Relaxed structures: Pm-3m Cu3Au(110) on Fm-3m Au(110)

2 cells of Cu3Au(110) on 3 of Au(110), with [1-10] along [1-1-2]; the film is strained by −4.4% and −4.4% in the plane and +5.4% along its normal. The learned potential PET-MAD placed the film on the substrate, for up to three pairs of terminations. DFT then relaxed up to 6 Å on each side of the interface, with the rest of the substrate held and the rest of the film rigid, and the same atoms of each slab alone.

The interface (34 Au and 30 Cu atoms), relaxed in r2SCAN+rVV10:
64
Lattice="2.9074 4.1116 0 -5.8147 4.1116 0 0 0 38.4" pbc="T T F"
Au -1.448 2.052 7.093
Au -4.355 6.164 7.093
Au -1.448 6.164 7.093
Au -5.81 4.108 8.352
Au -2.903 4.108 8.352
Au 0.004 4.108 8.352
Au -1.45 2.054 9.935
Au -4.357 6.166 9.935
Au -1.45 6.166 9.935
Au -5.813 4.112 11.35
Au -2.906 4.112 11.35
Au 0.001 4.112 11.35
Au -1.464 2.069 12.759
Au -4.36 6.159 12.826
Au -1.453 6.164 12.825
Au -0.016 4.122 14.243
Au -2.902 8.191 14.23
Au -2.931 4.151 14.338
Au -1.455 2.067 15.554
Au -1.462 6.202 15.746
Au 1.393 2.054 15.775
Au -0.133 4.2 17.136
Au -2.958 8.141 17.098
Au -3.178 4.562 17.764
Cu -1.901 2.362 17.994
Cu -1.399 6.327 18.435
Cu 0.44 2.068 18.501
Cu 1.591 4.429 19.212
Au -0.949 4.134 19.914
Cu -4.776 4.058 19.993
Au -3.472 6.216 20.139
Cu -2.507 2.174 20.279
Cu -0.135 1.931 21.134
Cu 1.251 4.016 21.543
Cu -2.924 4.165 21.657
Cu -1.504 6.141 21.688
Au -5.2 4.172 22.843
Au -2.174 2.035 22.907
Cu -0.759 4.087 22.913
Cu -3.745 6.207 22.906
Cu -0.054 2.068 24.305
Cu -2.961 4.124 24.305
Cu 1.4 4.124 24.305
Cu -1.507 6.18 24.305
Cu -2.234 2.068 25.694
Cu -5.141 4.124 25.694
Au -0.78 4.124 25.694
Au -3.688 6.18 25.694
Cu -0.052 2.07 27.076
Cu -2.96 4.125 27.076
Cu 1.399 4.124 27.073
Cu -1.508 6.18 27.073
Au -2.233 2.067 28.448
Au -5.141 4.123 28.448
Cu -0.784 4.127 28.452
Cu -3.691 6.183 28.452
Cu -0.046 2.078 29.88
Cu -2.953 4.134 29.88
Cu 1.393 4.114 29.882
Cu -1.514 6.17 29.882
Cu -2.235 2.069 31.115
Cu -5.143 4.125 31.115
Au -0.782 4.124 31.285
Au -3.689 6.18 31.285

The strained slab of Pm-3m Cu3Au(110) alone (10 Au and 30 Cu atoms), relaxed in r2SCAN+rVV10:
40
Lattice="2.9074 4.1116 0 -5.8147 4.1116 0 0 0 25.6" pbc="T T F"
Cu -0.105 2.008 6.576
Cu -3.011 4.062 6.575
Cu 1.428 4.176 6.576
Cu -1.478 6.231 6.575
Cu -2.245 2.064 7.83
Cu -5.152 4.119 7.828
Au -0.791 4.12 7.797
Au -3.699 6.175 7.795
Cu -0.06 2.069 9.218
Cu -2.968 4.125 9.218
Cu 1.387 4.115 9.217
Cu -1.522 6.171 9.217
Au -2.244 2.064 10.6
Au -5.151 4.12 10.601
Cu -0.79 4.12 10.596
Cu -3.698 6.176 10.596
Cu -0.063 2.064 12.005
Cu -2.971 4.12 12.005
Cu 1.39 4.12 12.005
Cu -1.517 6.176 12.005
Cu -2.244 2.064 13.393
Cu -5.151 4.12 13.393
Au -0.79 4.12 13.393
Au -3.698 6.176 13.393
Cu -0.062 2.065 14.776
Cu -2.969 4.121 14.776
Cu 1.389 4.12 14.773
Cu -1.518 6.176 14.773
Au -2.243 2.063 16.148
Au -5.151 4.119 16.148
Cu -0.794 4.123 16.152
Cu -3.701 6.178 16.152
Cu -0.056 2.074 17.58
Cu -2.963 4.13 17.58
Cu 1.383 4.11 17.582
Cu -1.524 6.166 17.582
Cu -2.245 2.065 18.815
Cu -5.152 4.12 18.815
Au -0.792 4.12 18.984
Au -3.699 6.176 18.984

The interface (34 Au and 30 Cu atoms), relaxed in r2SCAN+rVV10:
64
Lattice="2.9074 4.1116 0 -5.8147 4.1116 0 0 0 38.4" pbc="T T F"
Au -1.448 2.052 7.014
Au -4.355 6.164 7.014
Au -1.448 6.164 7.014
Au -5.81 4.108 8.273
Au -2.903 4.108 8.273
Au 0.004 4.108 8.273
Au -1.45 2.054 9.857
Au -4.357 6.166 9.857
Au -1.45 6.166 9.857
Au -5.813 4.112 11.271
Au -2.906 4.112 11.271
Au 0.001 4.112 11.271
Au -1.46 2.082 12.734
Au 1.463 2.068 12.689
Au -1.435 6.149 12.789
Au 0.01 0.027 14.089
Au -2.882 4.095 14.213
Au 0.005 4.138 14.268
Au -4.275 6.175 15.498
Au -1.518 2.102 15.651
Au -1.392 6.081 15.839
Au -0.036 0.059 16.835
Au -2.956 4.139 17.173
Au 0.144 2.742 17.743
Au -0.675 5.16 18.671
Cu -4.662 4.751 19.11
Au -3.208 6.8 19.057
Cu -1.974 2.933 19.177
Cu 1.692 4.905 20.171
Cu 0.295 2.892 20.33
Cu -1.126 6.894 20.548
Cu -2.542 4.875 20.578
Au -1.813 2.763 21.836
Cu -0.344 4.824 21.801
Au -4.854 4.911 21.76
Cu -3.398 6.976 21.778
Cu 0.322 2.808 23.222
Cu -2.61 4.868 23.16
Cu 1.776 4.856 23.237
Cu -1.157 6.926 23.154
Cu -1.87 2.806 24.597
Cu -4.777 4.862 24.597
Au -0.416 4.862 24.597
Au -3.323 6.918 24.597
Cu 0.311 2.806 25.985
Cu -2.596 4.862 25.985
Cu 1.765 4.862 25.985
Cu -1.143 6.918 25.985
Au -1.869 2.806 27.359
Au -4.776 4.862 27.359
Cu -0.416 4.863 27.364
Cu -3.324 6.918 27.364
Cu 0.315 2.813 28.732
Cu -2.592 4.868 28.732
Cu 1.759 4.854 28.732
Cu -1.148 6.91 28.732
Cu -1.87 2.806 30.132
Cu -4.777 4.862 30.132
Au -0.417 4.861 30.172
Au -3.324 6.917 30.172
Cu -1.103 0.807 31.375
Cu 0.269 2.749 31.376
Cu -4.011 2.863 31.375
Cu -2.638 4.804 31.376

The strained slab of Pm-3m Cu3Au(110) alone (10 Au and 30 Cu atoms), relaxed in r2SCAN+rVV10:
40
Lattice="2.9074 4.1116 0 -5.8147 4.1116 0 0 0 25.6" pbc="T T F"
Au -0.445 4.902 6.594
Au -3.264 6.895 6.594
Cu -1.905 2.85 6.744
Cu -4.712 4.835 6.744
Cu 0.328 2.819 7.932
Cu 1.777 4.867 7.932
Cu -2.574 4.881 8.06
Cu -1.135 6.916 8.06
Au -1.827 2.795 9.416
Cu -0.364 4.845 9.401
Au -4.79 4.89 9.416
Cu -3.345 6.953 9.4
Cu 0.329 2.819 10.805
Cu -2.577 4.877 10.76
Cu 1.777 4.867 10.805
Cu -1.132 6.92 10.76
Cu -1.854 2.815 12.212
Cu -4.762 4.871 12.212
Au -0.401 4.871 12.212
Au -3.308 6.927 12.212
Cu 0.326 2.815 13.6
Cu -2.581 4.871 13.6
Cu 1.78 4.871 13.6
Cu -1.128 6.927 13.6
Au -1.854 2.815 14.974
Au -4.761 4.871 14.974
Cu -0.401 4.872 14.979
Cu -3.309 6.928 14.979
Cu 0.33 2.822 16.348
Cu -2.577 4.878 16.348
Cu 1.774 4.864 16.347
Cu -1.133 6.92 16.347
Cu -1.855 2.815 17.747
Cu -4.762 4.871 17.747
Au -0.402 4.871 17.787
Au -3.309 6.926 17.787
Cu -1.088 0.817 18.99
Cu 0.284 2.758 18.991
Cu -3.996 2.873 18.99
Cu -2.623 4.814 18.991
